Relaxed surfaces of Co3Ir2Pt (P3m1)

Miller indices refer to the conventional cell with roughly a = 2.6 Å, c = 12.6 Å. A slab's termination, or an adsorbate's site, needn't be the most stable one. Unless it was free, the lattice is the bulk crystal's, which may come from another functional.

A (0001) slab (6 Co, 4 Ir and 2 Pt atoms), relaxed in r2SCAN with the first 6 atoms held:
12
Lattice="2.6692 0 0 -1.3346 2.3116 0 0 0 37.2596" pbc="T T F"
Ir 0 0 5.9
Co 1.335 0.771 7.924
Ir 0 0 10.031
Co 1.335 0.771 12.158
Co 0 0 14.03
Pt 1.335 0.771 16.16
Ir 0 0 18.603
Co 1.335 0.771 20.636
Ir 0 0 22.726
Co 1.335 0.771 24.852
Co 0 0 26.735
Pt 1.335 0.771 28.845

A (0001) slab with H2O added as an adsorbate (42 Co, 2 H, 28 Ir, 1 O and 14 Pt atoms, net moment 0.3 μB), relaxed in r2SCAN with the first 42 atoms held:
87
Lattice="-1.3346 6.9348 0 -6.673 2.3116 0 0 0 37.2596" pbc="T T F"
Pt -1.335 0.771 5.917
Pt -5.338 3.082 5.917
Pt -2.669 3.082 5.917
Pt -6.673 5.394 5.917
Pt -4.004 5.394 5.917
Pt -1.335 5.394 5.917
Pt -5.338 7.705 5.917
Co 0 0 8.029
Co -4.004 2.312 8.029
Co -1.335 2.312 8.029
Co -5.338 4.623 8.029
Co -2.669 4.623 8.029
Co -6.673 6.935 8.029
Co -4.004 6.935 8.029
Co -1.335 0.771 9.912
Co -5.338 3.082 9.912
Co -2.669 3.082 9.912
Co -6.673 5.394 9.912
Co -4.004 5.394 9.912
Co -1.335 5.394 9.912
Co -5.338 7.705 9.912
Ir 0 0 12.039
Ir -4.004 2.312 12.039
Ir -1.335 2.312 12.039
Ir -5.338 4.623 12.039
Ir -2.669 4.623 12.039
Ir -6.673 6.935 12.039
Ir -4.004 6.935 12.039
Co -1.335 0.771 14.127
Co -5.338 3.082 14.127
Co -2.669 3.082 14.127
Co -6.673 5.394 14.127
Co -4.004 5.394 14.127
Co -1.335 5.394 14.127
Co -5.338 7.705 14.127
Ir 0 0 16.16
Ir -4.004 2.312 16.16
Ir -1.335 2.312 16.16
Ir -5.338 4.623 16.16
Ir -2.669 4.623 16.16
Ir -6.673 6.935 16.16
Ir -4.004 6.935 16.16
Pt -1.335 0.771 18.604
Pt -5.339 3.082 18.605
Pt -2.67 3.082 18.604
Pt -6.674 5.394 18.604
Pt -4.004 5.394 18.604
Pt -1.335 5.394 18.604
Pt -5.339 7.705 18.604
Co -0.002 0 20.74
Co -4.005 2.312 20.739
Co -1.335 2.311 20.739
Co -5.339 4.624 20.74
Co -2.67 4.624 20.74
Co -6.675 6.935 20.74
Co -4.005 6.935 20.74
Co -1.336 0.771 22.611
Co -5.34 3.083 22.609
Co -2.669 3.082 22.609
Co -6.675 5.394 22.609
Co -4.005 5.394 22.611
Co -1.336 5.394 22.611
Co -5.341 7.705 22.609
Ir -0.001 0 24.733
Ir -4.006 2.312 24.722
Ir -1.337 2.313 24.736
Ir -5.341 4.623 24.734
Ir -2.672 4.623 24.734
Ir -6.674 6.936 24.735
Ir -4.006 6.936 24.734
Co -1.337 0.772 26.829
Co -5.323 3.071 26.835
Co -2.69 3.073 26.838
Co -6.672 5.395 26.83
Co -4.009 5.391 26.828
Co -1.334 5.394 26.829
Co -5.339 7.727 26.837
Ir -1.329 2.311 28.847
Ir -5.343 4.63 28.847
Ir -2.667 4.63 28.849
Ir -6.68 6.929 28.849
Ir -4.003 6.928 28.85
Ir -1.344 6.936 28.846
Ir -4.009 2.314 28.882
H -3.768 1.312 31.53
O -3.917 2.264 31.471
H -3.033 2.648 31.529

A (0001) slab with H2O added as an adsorbate (42 Co, 2 H, 28 Ir, 1 O and 14 Pt atoms, net moment 0.4 μB), relaxed in r2SCAN with the first 42 atoms held:
87
Lattice="-1.3346 6.9348 0 -6.673 2.3116 0 0 0 37.2596" pbc="T T F"
Ir 0 0 5.9
Ir -4.004 2.312 5.9
Ir -1.335 2.312 5.9
Ir -5.338 4.623 5.9
Ir -2.669 4.623 5.9
Ir -6.673 6.935 5.9
Ir -4.004 6.935 5.9
Co -1.335 0.771 7.924
Co -5.338 3.082 7.924
Co -2.669 3.082 7.924
Co -6.673 5.394 7.924
Co -4.004 5.394 7.924
Co -1.335 5.394 7.924
Co -5.338 7.705 7.924
Ir 0 0 10.031
Ir -4.004 2.312 10.031
Ir -1.335 2.312 10.031
Ir -5.338 4.623 10.031
Ir -2.669 4.623 10.031
Ir -6.673 6.935 10.031
Ir -4.004 6.935 10.031
Co -1.335 0.771 12.158
Co -5.338 3.082 12.158
Co -2.669 3.082 12.158
Co -6.673 5.394 12.158
Co -4.004 5.394 12.158
Co -1.335 5.394 12.158
Co -5.338 7.705 12.158
Co 0 0 14.03
Co -4.004 2.312 14.03
Co -1.335 2.312 14.03
Co -5.338 4.623 14.03
Co -2.669 4.623 14.03
Co -6.673 6.935 14.03
Co -4.004 6.935 14.03
Pt -1.335 0.771 16.16
Pt -5.338 3.082 16.16
Pt -2.669 3.082 16.16
Pt -6.673 5.394 16.16
Pt -4.004 5.394 16.16
Pt -1.335 5.394 16.16
Pt -5.338 7.705 16.16
Ir -6.673 2.317 18.606
Ir -4.003 2.317 18.606
Ir -1.334 2.317 18.607
Ir -5.337 4.629 18.606
Ir -2.668 4.629 18.607
Ir -6.672 6.94 18.607
Ir -4.003 6.94 18.607
Co -1.333 0.778 20.64
Co -5.338 3.09 20.638
Co -2.668 3.089 20.639
Co -6.672 5.401 20.639
Co -4.003 5.401 20.64
Co -1.334 5.401 20.639
Co -5.338 7.713 20.64
Ir -6.672 2.321 22.732
Ir -4.003 2.322 22.732
Ir -1.333 2.321 22.734
Ir -5.337 4.632 22.731
Ir -2.668 4.633 22.734
Ir -6.672 6.944 22.734
Ir -4.003 6.944 22.735
Co -1.329 0.78 24.858
Co -5.337 3.093 24.856
Co -2.67 3.091 24.859
Co -6.668 5.404 24.859
Co -4.006 5.403 24.858
Co -1.334 5.409 24.859
Co -5.336 7.721 24.858
Co -6.66 2.332 26.746
Co -4.014 2.331 26.745
Co -1.334 2.323 26.739
Co -5.337 4.624 26.743
Co -2.671 4.639 26.738
Co -6.668 6.948 26.737
Co -4.002 6.948 26.738
Pt -1.337 0.786 28.859
Pt -5.337 3.1 28.873
Pt -2.664 3.097 28.858
Pt -6.673 5.411 28.856
Pt -4 5.411 28.857
Pt -1.335 5.404 28.859
Pt -5.335 7.715 28.86
H -6.085 2.3 31.534
H -4.563 2.331 31.532
O -5.336 2.908 31.548

A (0001) slab with NH3 added as an adsorbate (42 Co, 3 H, 28 Ir, 1 N and 14 Pt atoms, net moment 1 μB), relaxed in r2SCAN with the first 42 atoms held:
88
Lattice="-1.3346 6.9348 0 -6.673 2.3116 0 0 0 37.2596" pbc="T T F"
Pt -1.335 0.771 5.917
Pt -5.338 3.082 5.917
Pt -2.669 3.082 5.917
Pt -6.673 5.394 5.917
Pt -4.004 5.394 5.917
Pt -1.335 5.394 5.917
Pt -5.338 7.705 5.917
Co 0 0 8.029
Co -4.004 2.312 8.029
Co -1.335 2.312 8.029
Co -5.338 4.623 8.029
Co -2.669 4.623 8.029
Co -6.673 6.935 8.029
Co -4.004 6.935 8.029
Co -1.335 0.771 9.912
Co -5.338 3.082 9.912
Co -2.669 3.082 9.912
Co -6.673 5.394 9.912
Co -4.004 5.394 9.912
Co -1.335 5.394 9.912
Co -5.338 7.705 9.912
Ir 0 0 12.039
Ir -4.004 2.312 12.039
Ir -1.335 2.312 12.039
Ir -5.338 4.623 12.039
Ir -2.669 4.623 12.039
Ir -6.673 6.935 12.039
Ir -4.004 6.935 12.039
Co -1.335 0.771 14.127
Co -5.338 3.082 14.127
Co -2.669 3.082 14.127
Co -6.673 5.394 14.127
Co -4.004 5.394 14.127
Co -1.335 5.394 14.127
Co -5.338 7.705 14.127
Ir 0 0 16.16
Ir -4.004 2.312 16.16
Ir -1.335 2.312 16.16
Ir -5.338 4.623 16.16
Ir -2.669 4.623 16.16
Ir -6.673 6.935 16.16
Ir -4.004 6.935 16.16
Pt -1.334 0.77 18.6
Pt -5.339 3.082 18.601
Pt -2.67 3.082 18.6
Pt -6.673 5.394 18.6
Pt -4.004 5.394 18.601
Pt -1.335 5.394 18.601
Pt -5.338 7.705 18.601
Co -4.005 2.312 20.736
Co -1.335 2.312 20.731
Co -5.338 4.624 20.736
Co -2.67 4.623 20.736
Co -6.673 6.936 20.736
Co -4.004 6.934 20.736
Co -1.334 6.934 20.736
Co -1.336 0.774 22.602
Co -5.339 3.083 22.609
Co -2.665 3.081 22.602
Co -6.676 5.391 22.602
Co -4.004 5.394 22.607
Co -1.335 5.393 22.609
Co -5.338 7.705 22.609
Ir -0.003 0.002 24.729
Ir -4.001 2.314 24.729
Ir -1.335 2.312 24.722
Ir -5.341 4.627 24.733
Ir -2.671 4.619 24.733
Ir -6.673 6.931 24.729
Ir -3.999 6.936 24.733
Co -1.33 0.811 26.836
Co -5.34 3.087 26.813
Co -2.636 3.058 26.836
Co -6.711 5.377 26.836
Co -4.004 5.394 26.819
Co -1.338 5.39 26.813
Co -5.333 7.705 26.813
Ir -4.02 2.312 28.83
Ir -5.325 4.623 28.83
Ir -2.676 4.635 28.83
Ir -6.664 6.949 28.83
Ir -4.011 6.923 28.83
Ir -8 9.232 28.83
Ir -1.335 2.312 28.959
N -1.335 2.312 31.132
H -1.293 1.355 31.465
H -2.184 2.754 31.465
H -7.2 5.138 31.465
